Relaxed structures from a DFT study of Al(CH3)2Cl2 adsorbed on Al-terminated RuAl(100)

They can include metastable forms and reference structures, such as a clean host or a free molecule. Learned potentials proposed many of the starting structures, and made any amorphous part.

A slab (Al49C2Cl2H6Ru36), relaxed in rev-vdW-DF2 with the first 48 atoms held:
95
Lattice="10.7907 0 0 -4.1503 9.9606 0 0 0 27.5" pbc="T T F"
Al 0 0 6
Al 4.15 0.83 6
Al 8.3 1.66 6
Al 1.66 2.49 6
Al 5.81 3.32 6
Al -0.83 4.15 6
Al 3.32 4.98 6
Al 7.471 5.81 6
Al 0.83 6.64 6
Al 4.98 7.471 6
Al -1.66 8.3 6
Al 2.49 9.131 6
Ru 2.075 0.415 7.496
Ru 6.225 1.245 7.496
Ru -0.415 2.075 7.496
Ru 3.735 2.905 7.496
Ru 7.886 3.735 7.496
Ru 1.245 4.565 7.496
Ru 5.395 5.395 7.496
Ru -1.245 6.225 7.496
Ru 2.905 7.056 7.496
Ru 7.055 7.886 7.496
Ru 0.415 8.716 7.496
Ru 4.565 9.546 7.496
Al 0 0 8.993
Al 4.15 0.83 8.993
Al 8.3 1.66 8.993
Al 1.66 2.49 8.993
Al 5.81 3.32 8.993
Al -0.83 4.15 8.993
Al 3.32 4.98 8.993
Al 7.471 5.81 8.993
Al 0.83 6.64 8.993
Al 4.98 7.471 8.993
Al -1.66 8.3 8.993
Al 2.49 9.131 8.993
Ru 2.075 0.415 10.489
Ru 6.225 1.245 10.489
Ru -0.415 2.075 10.489
Ru 3.735 2.905 10.489
Ru 7.886 3.735 10.489
Ru 1.245 4.565 10.489
Ru 5.395 5.395 10.489
Ru -1.245 6.225 10.489
Ru 2.905 7.056 10.489
Ru 7.055 7.886 10.489
Ru 0.415 8.716 10.489
Ru 4.565 9.546 10.489
Al 4.138 0.823 11.957
Al 8.307 1.649 11.961
Al 1.656 2.479 11.96
Al 5.812 3.333 11.957
Al -0.832 4.157 11.961
Al 3.329 4.988 11.96
Al 7.463 5.849 12.011
Al 0.822 6.64 11.961
Al 5.017 7.481 12.015
Al -1.699 8.292 12.011
Al 2.503 9.129 11.961
Al 6.645 9.923 12.015
Ru 2.063 0.4 13.532
Ru 6.217 1.25 13.493
Ru -0.414 2.078 13.511
Ru 3.738 2.904 13.481
Ru 7.885 3.732 13.493
Ru 1.249 4.563 13.499
Ru 5.405 5.412 13.532
Ru -1.256 6.233 13.534
Ru 2.903 7.053 13.511
Ru 0.418 8.718 13.495
Ru 4.578 9.537 13.542
Ru 7.057 7.885 13.887
Al 4.14 0.835 14.764
Al 8.288 1.663 14.759
Al 1.676 2.488 14.762
Al 5.803 3.327 14.763
Al -0.827 4.154 14.767
Al 3.328 4.967 14.763
Al 0.828 6.636 14.767
Al 2.483 9.141 14.76
Al 7.498 5.688 14.934
Al 4.855 7.44 14.949
Al -1.537 8.322 14.934
Al -0.021 0.128 14.952
Al 6.878 8.005 16.493
C 10.691 0.041 17.22
H 0.624 0.872 17.222
H 4.442 6.551 17.229
C 4.917 7.545 17.228
H 9.669 0.441 17.307
Cl 7.396 5.725 17.276
H 4.144 8.324 17.304
Cl -1.621 8.405 17.28
H 5.434 7.559 18.209
H 6.743 9.517 18.196

A slab (Al49C2Cl2H6Ru36), relaxed in rev-vdW-DF2 with the first 48 atoms held:
95
Lattice="10.7907 0 0 -4.1503 9.9606 0 0 0 27.5" pbc="T T F"
Al 0 0 6
Al 4.15 0.83 6
Al 8.3 1.66 6
Al 1.66 2.49 6
Al 5.81 3.32 6
Al -0.83 4.15 6
Al 3.32 4.98 6
Al 7.471 5.81 6
Al 0.83 6.64 6
Al 4.98 7.471 6
Al -1.66 8.3 6
Al 2.49 9.131 6
Ru 2.075 0.415 7.496
Ru 6.225 1.245 7.496
Ru -0.415 2.075 7.496
Ru 3.735 2.905 7.496
Ru 7.886 3.735 7.496
Ru 1.245 4.565 7.496
Ru 5.395 5.395 7.496
Ru -1.245 6.225 7.496
Ru 2.905 7.056 7.496
Ru 7.055 7.886 7.496
Ru 0.415 8.716 7.496
Ru 4.565 9.546 7.496
Al 0 0 8.993
Al 4.15 0.83 8.993
Al 8.3 1.66 8.993
Al 1.66 2.49 8.993
Al 5.81 3.32 8.993
Al -0.83 4.15 8.993
Al 3.32 4.98 8.993
Al 7.471 5.81 8.993
Al 0.83 6.64 8.993
Al 4.98 7.471 8.993
Al -1.66 8.3 8.993
Al 2.49 9.131 8.993
Ru 2.075 0.415 10.489
Ru 6.225 1.245 10.489
Ru -0.415 2.075 10.489
Ru 3.735 2.905 10.489
Ru 7.886 3.735 10.489
Ru 1.245 4.565 10.489
Ru 5.395 5.395 10.489
Ru -1.245 6.225 10.489
Ru 2.905 7.056 10.489
Ru 7.055 7.886 10.489
Ru 0.415 8.716 10.489
Ru 4.565 9.546 10.489
Al 4.147 0.826 11.967
Al 8.302 1.666 11.968
Al 1.659 2.486 11.969
Al 5.813 3.324 11.967
Al -0.832 4.16 11.975
Al 3.324 4.983 11.969
Al 7.474 5.817 11.987
Al 0.821 6.638 11.975
Al 4.991 7.473 11.975
Al -1.665 8.295 11.987
Al 2.485 9.127 11.968
Al 6.642 9.95 11.975
Ru 2.078 0.403 13.53
Ru 6.225 1.245 13.515
Ru -0.415 2.076 13.523
Ru 3.735 2.906 13.518
Ru 7.883 3.748 13.534
Ru 1.253 4.56 13.529
Ru 5.407 5.398 13.53
Ru 2.904 7.055 13.523
Ru 0.403 8.713 13.533
Ru 4.558 9.551 13.523
Ru -1.261 6.236 13.558
Ru 7.073 7.874 13.572
Al 4.151 0.831 14.784
Al 8.297 1.671 14.791
Al 1.663 2.474 14.792
Al 5.809 3.319 14.785
Al -0.83 4.16 14.788
Al 3.336 4.984 14.792
Al 0.821 6.637 14.787
Al 4.984 7.473 14.784
Al 2.478 9.13 14.791
Al 6.64 9.957 14.784
Al 7.467 5.805 14.929
Al -1.655 8.306 14.928
Cl 7.413 5.543 17.35
Cl -1.419 8.454 17.347
H 5.768 8.753 17.315
C 6.057 8.576 18.366
Al -3.117 7.483 18.556
H 6.191 9.566 18.834
H 5.194 8.098 18.86
H -1.433 6.35 20.14
C -2.338 6.962 20.269
H 7.74 6.375 20.871
H -2.058 7.844 20.866
